Relaxed surfaces of HgCd4PbB2O10 (Pnma)

Miller indices refer to the conventional cell with roughly a = 10.3 Å, b = 6.8 Å, c = 13.1 Å. A slab's termination, or an adsorbate's site, needn't be the most stable one. Unless it was free, the lattice is the bulk crystal's, which may come from another functional.

A (110) slab (16 B, 32 Cd, 8 Hg, 80 O and 8 Pb atoms), relaxed in r2SCAN:
144
Lattice="12.4262 0 0 0 13.0746 0 0 0 25.6213" pbc="T T F"
O 7.52 4.162 7.66
Cd 6.575 6.114 7.83
O 1.703 2.656 7.917
O 10.878 8.262 7.908
O 4.444 11.401 7.868
O 10.711 1.155 8
O 4.538 5.379 8.035
O 1.75 9.619 7.997
O 8.161 12.457 8.066
O 7.894 10.142 8.309
B 8.625 4.55 8.412
Cd 2.416 4.845 8.378
O 2.06 7.259 8.362
Hg 5.601 12.998 8.377
Pb 8.744 1.421 8.544
Cd 12.031 2.759 8.524
Hg 11.835 6.593 8.47
B 2.493 8.527 8.5
B 2.684 2.008 8.616
O 8.876 5.883 8.597
Cd 8.828 8.187 8.601
B 8.669 11.263 8.551
Pb 2.423 11.623 8.593
O 2.937 0.648 8.663
Cd 5.553 3.518 8.663
Cd 5.719 9.806 8.723
Cd 11.948 9.918 8.672
O 6.639 1.627 8.892
O 9.407 3.543 8.983
O 0.244 4.828 9.121
O 0.395 11.863 9.129
O 6.459 7.749 9.213
O 3.666 8.837 9.207
O 9.869 11.148 9.25
O 3.579 2.805 9.324
Cd 4.18 6.721 9.78
Cd 11.056 13.012 9.941
O 9.032 1.062 10.657
O 11.999 1.925 10.668
O 5.823 4.499 10.707
O 2.856 11.406 10.699
O 2.664 5.431 10.862
O 8.892 8.277 10.882
O 6.273 12.374 10.885
O 0.047 7.183 11.025
O 12.323 9.526 10.995
O 6.103 10.01 11.014
Hg 3.746 0.082 11.347
Cd 6.796 1.456 11.285
Cd 9.942 2.957 11.318
Pb 0.615 5.094 11.323
Hg 9.958 6.565 11.334
B 6.794 11.206 11.334
B 0.718 1.847 11.45
B 6.964 4.606 11.449
Pb 6.786 7.87 11.375
B 0.592 8.394 11.403
Cd 10.007 10.102 11.398
Cd 3.79 3.616 11.456
Cd 3.765 9.569 11.479
Cd 0.709 11.579 11.507
O 1.27 0.67 11.829
O 10.949 4.807 11.82
O 7.491 5.841 11.807
O 1.338 3.046 11.856
O 7.67 3.482 11.886
O 4.709 7.558 11.866
O 4.718 1.733 12.122
O 1.764 8.496 12.139
O 7.957 11.119 12.072
O 10.904 11.996 12.13
Cd 8.953 0.012 12.701
Cd 2.874 6.549 12.92
O 10.063 1.959 13.483
O 3.869 4.582 13.549
O 0.922 5.459 13.492
O 7.108 8.271 13.499
O 4.156 10.02 13.736
O 7.118 1.02 13.755
O 10.557 7.207 13.793
O 10.488 9.583 13.765
O 0.878 11.344 13.802
O 4.336 12.378 13.814
Cd 8.062 3.032 14.142
Cd 11.118 5.042 14.114
Pb 5.041 1.332 14.246
B 11.234 1.856 14.219
Cd 1.82 3.565 14.223
B 11.108 8.384 14.172
Cd 8.037 10.154 14.165
B 4.863 11.143 14.172
Hg 1.868 0.027 14.287
B 5.032 4.669 14.288
Hg 8.08 6.62 14.275
Cd 5.03 7.993 14.337
Cd 1.885 9.494 14.303
Pb 11.212 11.631 14.298
O 11.78 0.646 14.596
O 11.93 2.988 14.626
O 5.723 3.472 14.607
O 2.935 1.74 14.74
O 5.554 5.837 14.737
O 9.163 11.968 14.76
O 8.971 4.869 14.922
O 6.003 11.036 14.914
O 2.794 7.599 14.965
O 12.254 8.463 14.953
Cd 0.77 6.474 15.68
Cd 7.646 0.183 15.842
O 8.247 9.342 16.297
O 5.368 1.211 16.408
O 8.161 2.3 16.414
O 1.958 4.611 16.371
O 11.431 5.325 16.492
O 11.583 11.365 16.5
O 2.42 10.08 16.638
O 5.188 8.165 16.73
Cd 6.108 3.269 16.898
Cd 12.305 3.381 16.949
Cd 2.999 1.649 17.02
Pb 9.403 5.085 17.029
O 8.889 7.185 16.958
B 9.143 8.546 17.006
Cd 6.273 10.055 16.958
O 2.95 12.421 17.024
B 9.334 1.99 17.121
B 3.157 4.726 17.071
Pb 3.082 7.958 17.077
Cd 12.221 9.296 17.097
Hg 12.418 0.056 17.152
Hg 6.225 6.461 17.244
B 3.202 11.087 17.209
Cd 9.411 11.383 17.243
O 9.767 0.722 17.259
O 3.933 3.605 17.313
O 10.076 3.082 17.624
O 3.666 5.92 17.555
O 1.115 7.693 17.621
O 7.289 11.917 17.586
O 0.948 1.725 17.713
O 10.124 9.194 17.705
O 7.383 4.863 17.753
Cd 5.252 12.651 17.791
O 4.306 10.699 17.961

A (010) slab (16 B, 32 Cd, 8 Hg, 80 O and 8 Pb atoms), relaxed in r2SCAN:
144
Lattice="10.3879 0 0 0 13.0746 0 0 0 28.2851" pbc="T T F"
O 9.469 11.277 7.23
Hg 0.047 13.031 7.255
O 1.061 1.744 7.365
O 9.132 5.259 7.508
O 1.31 7.837 7.482
Cd 0.258 9.588 7.513
Cd 10.196 3.428 7.628
O 8.361 0.544 8.792
Cd 0.201 6.552 8.84
O 2.057 12.569 8.793
Cd 8.02 11.435 8.93
B 7.713 1.731 8.967
O 6.343 1.832 9.019
O 3.43 3.471 8.995
O 1.256 4.502 9.031
B 2.636 4.656 9.031
O 7.055 7.191 8.989
Cd 2.754 8.051 9.008
B 2.744 11.367 9.042
Pb 2.452 1.578 9.073
O 8.475 2.92 9.082
Pb 7.818 5.166 9.088
O 3.293 5.819 9.089
B 7.778 8.384 9.084
O 9.16 8.423 9.066
O 4.115 11.317 9.061
O 7.029 9.536 9.199
O 1.945 10.263 9.2
Cd 5.351 13.052 9.245
O 6.322 4.78 10.526
O 3.921 1.103 10.621
Cd 5.114 2.978 10.641
Hg 5.174 6.546 10.588
Cd 5.314 10.065 10.61
O 1.016 1.75 10.651
O 9.24 5.472 10.656
Cd 0.077 9.485 10.742
O 4.056 8.302 10.782
O 9.284 11.307 10.844
Hg 10.363 13.048 10.752
Cd 10.294 3.587 10.886
O 1.176 7.597 10.878
O 6.382 12.007 10.913
O 8.475 0.664 12.415
B 7.809 1.881 12.421
O 6.424 1.973 12.39
O 3.481 3.536 12.391
B 2.667 4.667 12.435
Cd 7.664 5.054 12.437
O 3.323 5.886 12.442
Cd 10.219 6.559 12.429
O 7.074 7.219 12.397
Pb 2.619 7.97 12.416
B 7.717 8.414 12.446
O 3.903 11.081 12.399
B 2.527 11.205 12.42
O 1.882 12.402 12.387
Cd 2.481 1.507 12.466
O 8.622 3.014 12.462
O 1.281 4.57 12.473
O 9.093 8.55 12.474
O 6.927 9.591 12.467
O 1.74 10.027 12.486
Pb 7.815 11.633 12.451
Cd 5.015 13.07 12.478
O 1.178 7.6 14.046
O 4.068 8.294 14.01
O 9.271 11.337 14.039
Cd 5.123 2.978 14.097
Hg 5.199 6.552 14.112
Cd 5.24 10.12 14.09
O 6.369 12.022 14.053
Hg 10.383 0.015 14.174
O 4.016 1.062 14.239
Cd 10.342 3.582 14.195
O 6.311 4.8 14.246
O 9.213 5.485 14.233
Cd 0.071 9.516 14.188
O 1.126 1.757 14.275
B 7.865 1.877 15.839
O 6.489 2.012 15.811
O 8.655 3.054 15.818
O 3.454 3.49 15.799
Pb 7.767 5.095 15.834
Cd 0.179 6.533 15.807
Cd 2.713 8.045 15.819
O 6.96 9.551 15.823
O 3.912 11.107 15.812
Cd 7.917 11.592 15.848
O 1.871 12.424 15.843
Cd 5.363 0.022 15.856
O 8.508 0.682 15.888
Pb 2.575 1.432 15.869
O 1.291 4.543 15.886
B 2.667 4.667 15.865
O 3.312 5.865 15.898
O 7.107 7.201 15.87
B 7.772 8.418 15.864
O 9.158 8.511 15.895
O 1.713 10.074 15.894
B 2.527 11.204 15.851
O 4.018 1.059 17.407
O 6.297 4.77 17.441
O 9.2 5.47 17.372
Cd 5.287 10.125 17.399
O 1.138 1.765 17.503
Cd 5.117 2.948 17.543
Hg 5.219 6.51 17.533
O 4.177 8.287 17.634
Cd 0.08 9.515 17.644
O 6.342 12.009 17.629
Hg 0.02 0.008 17.697
Cd 10.268 3.527 17.675
O 1.272 7.64 17.664
O 9.26 11.317 17.759
Cd 10.23 6.514 19.04
O 8.553 2.999 19.086
O 3.249 3.726 19.085
B 7.803 1.847 19.201
O 6.422 1.886 19.219
O 1.079 4.78 19.224
B 2.45 4.829 19.243
Pb 2.742 8.115 19.212
O 7.107 9.458 19.203
Pb 7.764 11.703 19.197
O 1.901 12.356 19.196
O 8.527 0.653 19.296
Cd 2.44 1.513 19.277
B 7.869 8.269 19.318
O 9.239 8.37 19.266
O 1.764 10.008 19.29
O 3.938 11.04 19.254
B 2.558 11.194 19.254
Cd 4.992 0.014 19.445
Cd 7.562 4.898 19.355
O 3.137 6.032 19.492
O 7.221 7.081 19.493
Cd 5.386 9.965 20.657
O 3.884 1.3 20.803
Cd 4.936 3.051 20.772
O 6.45 11.797 20.777
O 4.133 8.281 20.92
Hg 5.147 6.493 21.03
O 6.113 4.74 21.055

A (001) slab (8 B, 16 Cd, 4 Hg, 40 O and 4 Pb atoms), relaxed in r2SCAN:
72
Lattice="6.8193 0 0 0 10.3879 0 0 0 27.5036" pbc="T T F"
Cd 6.598 6.046 7.736
O 2.032 7.832 7.911
O 5.732 7.928 7.998
Hg 2.712 9.7 7.972
O 6.735 3.998 8.15
O 3.234 3.828 8.219
Cd 5.074 2.534 8.578
O 3.305 1.095 8.657
Pb 1.596 2.674 8.664
O 0.128 1.228 8.762
B 1.678 7.543 9.223
B 5.274 7.791 9.264
O 1.371 6.24 9.471
O 5.097 6.506 9.814
Cd 3.33 5.143 9.999
O 5.053 8.883 10.118
O 1.666 8.526 10.21
Cd 6.655 4.911 10.561
Cd 6.78 10.371 10.593
O 5.018 3.376 10.711
O 1.613 3.473 10.734
Cd 3.46 0.069 10.774
O 1.702 1.242 11.599
O 5.111 1.209 11.789
B 1.648 2.605 11.858
B 5.073 2.588 11.859
O 3.137 6.316 11.919
Cd 4.989 7.658 12.106
O 0.014 6.352 12.207
Pb 1.62 7.816 12.375
O 3.248 9.243 12.646
O 0.088 9.308 12.606
O 1.624 3.111 13.101
O 5.098 3.266 13.054
Hg 3.261 5.052 13.515
Cd 1.682 0.289 13.707
Cd 5.092 10.099 13.796
Hg 6.671 5.336 13.989
O 1.689 7.121 14.449
O 5.033 7.277 14.402
O 3.498 1.08 14.897
O 6.658 1.145 14.858
Pb 5.03 2.572 15.129
O 3.423 4.036 15.297
Cd 1.58 2.73 15.398
O 6.547 4.072 15.584
B 1.664 7.8 15.645
B 5.058 7.782 15.646
O 1.701 9.178 15.715
O 5.111 9.146 15.904
Cd 0.051 10.319 16.73
O 5.023 6.915 16.769
O 1.608 7.012 16.793
Cd 3.371 0.017 16.91
Cd 3.245 5.477 16.942
O 5.076 1.862 17.293
O 1.643 1.505 17.385
Cd 6.74 5.245 17.504
O 1.688 3.882 17.69
O 4.78 4.148 18.033
B 1.865 2.597 18.239
B 5.088 2.845 18.281
O 3.538 9.16 18.742
Pb 5.005 7.714 18.84
O 6.715 9.293 18.847
Cd 1.664 7.854 18.925
O 6.643 6.56 19.284
O 3.325 6.39 19.354
Hg 6.122 0.688 19.531
O 2.322 2.459 19.505
O 5.442 2.556 19.592
Cd 3.188 4.342 19.768

A (111) slab (16 B, 32 Cd, 8 Hg, 80 O and 8 Pb atoms), relaxed in r2SCAN with the first 59 atoms held:
144
Lattice="12.4262 0 0 3.7423 14.2633 0 0 0 25.7708" pbc="T T F"
B 2.54 5.134 10.842
B 4.345 12.283 10.801
O 3.654 13.494 10.835
O 8.517 11.305 10.99
O 9.874 13.927 11.029
O 6.62 4.804 11.249
Cd 11.782 6.169 11.22
O 7.621 7.85 11.215
O 2.859 0.967 11.331
Cd 7.529 13.265 11.302
Cd 11.043 2.812 11.469
Cd 5.555 6.686 11.469
Cd 6.702 9.936 11.466
O 5.502 12.068 11.536
Cd 13.757 13.799 11.512
O 4.706 8.73 11.588
O 3.231 5.982 11.706
B 6.798 0.567 11.9
O 9.437 6.42 11.891
B 8.771 7.672 11.961
Cd 2.417 8.06 12.029
Cd 0.726 0.881 12.138
O 6.269 1.804 12.06
O 9.048 3.543 12.436
O 7.948 0.142 12.538
O 12.71 7.527 12.64
O 14.354 10.189 12.607
Hg 3.742 2.278 12.682
Hg 11.827 9.41 12.682
O 10.943 11.293 12.724
O 11.962 4.415 12.826
O 9.3 8.631 12.758
O 10.863 1.014 12.929
Cd 6.759 3.676 13.227
O 1.215 2.753 13.304
Cd 8.81 10.76 13.335
B 14.882 11.148 13.403
B 13.113 3.99 13.465
O 14.216 12.401 13.473
O 7.996 12.838 13.658
O 5.725 6.752 13.828
O 6.521 10.09 13.776
Cd 8.867 1.745 13.895
Cd 9.897 5.021 13.853
Cd 4.525 8.885 13.899
Cd 5.672 12.134 13.895
O 4.626 3.59 14.033
Cd 3.698 5.556 14.062
O 3.606 10.97 14.15
Cd 11.871 12.651 14.144
O 4.607 14.016 14.116
O 1.353 4.893 14.335
O 2.71 7.515 14.374
O 7.573 5.326 14.53
B 8.687 13.686 14.523
B 6.882 6.537 14.563
O 4.399 0.686 14.683
Pb 13.053 6.97 14.721
Pb 14.942 14.097 14.732
O 4.789 5.74 7.283
O 12.555 5.716 7.466
O 6.064 12.477 7.594
Hg 6.71 5.333 7.77
O 3.553 7.736 7.878
O 1.473 0.481 8.026
Cd 10.609 6.318 8.072
B 4.579 6.852 8.074
B 6.141 13.675 8.146
Cd 13.851 7.181 8.519
O 9.816 8.456 8.537
O 8.488 5.825 8.625
Cd 7.745 11.545 8.585
O 9.742 12.336 8.593
O 8.081 0.712 8.72
O 4.702 2.17 8.744
Cd 5.979 0.265 8.752
Cd 12.726 4.14 8.818
Cd 11.949 0.531 9.007
Cd 7.753 8.073 9.018
O 7.218 14.021 9.001
O 5.461 7.163 9.119
O 6.402 9.799 9.158
B 8.784 1.658 9.335
Pb 2.691 1.879 9.421
B 10.88 8.693 9.391
O 8.216 2.931 9.484
O 11.809 7.663 9.514
Pb 4.339 9.279 9.493
O 10.097 1.388 9.86
O 13.016 2.326 9.894
O 14.661 8.869 9.872
O 3.798 11.346 9.941
Hg 5.644 3.429 10.031
O 10.798 4.606 9.996
O 11.12 9.808 10.13
Hg 13.691 10.659 10.123
O 13.833 5.587 10.219
O 12.639 12.365 10.316
Pb 10.552 11.854 10.501
O 3.097 3.889 10.556
Pb 8.737 4.691 10.578
O 10.931 6.452 15.071
Hg 9.912 8.218 15.189
O 9.842 13.293 15.152
O 9.104 0.007 15.303
O 12.409 8.936 15.252
O 9.98 3.191 15.445
O 7.348 7.512 15.428
O 6.982 2.305 15.539
O 9.092 10.046 15.492
O 11.803 1.593 15.814
Pb 4.82 2.491 15.863
Hg 1.72 0.695 15.964
B 11.236 2.832 15.976
Pb 6.974 9.783 15.996
B 12.991 9.935 16.018
O 12.302 11.13 16.03
O 5.81 11.728 16.168
O 4.732 9.105 16.378
Cd 3.595 11.055 16.401
Cd 7.955 4.112 16.468
Cd 1.725 4.293 16.535
Cd 7.257 0.457 16.559
O 2.916 2.526 16.641
O 3.765 5.663 16.558
O 15.179 13 16.595
O 11.99 3.727 16.698
Cd 2.774 7.745 16.663
O 14.165 9.725 16.717
O 13.318 6.394 16.81
Cd 9.965 11.717 16.852
B 6.812 12.423 16.918
O 5.628 4.172 17.009
Cd 11.229 5.654 17.177
O 6.768 13.729 17.182
B 4.845 5.282 17.347
O 7.827 11.557 17.27
Cd 13.211 12.775 17.257
O 9.197 5.353 17.78
Hg 8.281 7.109 17.872
O 11.241 13.15 17.901
O 7.304 8.861 17.993
Cd 5.34 7.965 18.08
O 5.25 5.97 18.452
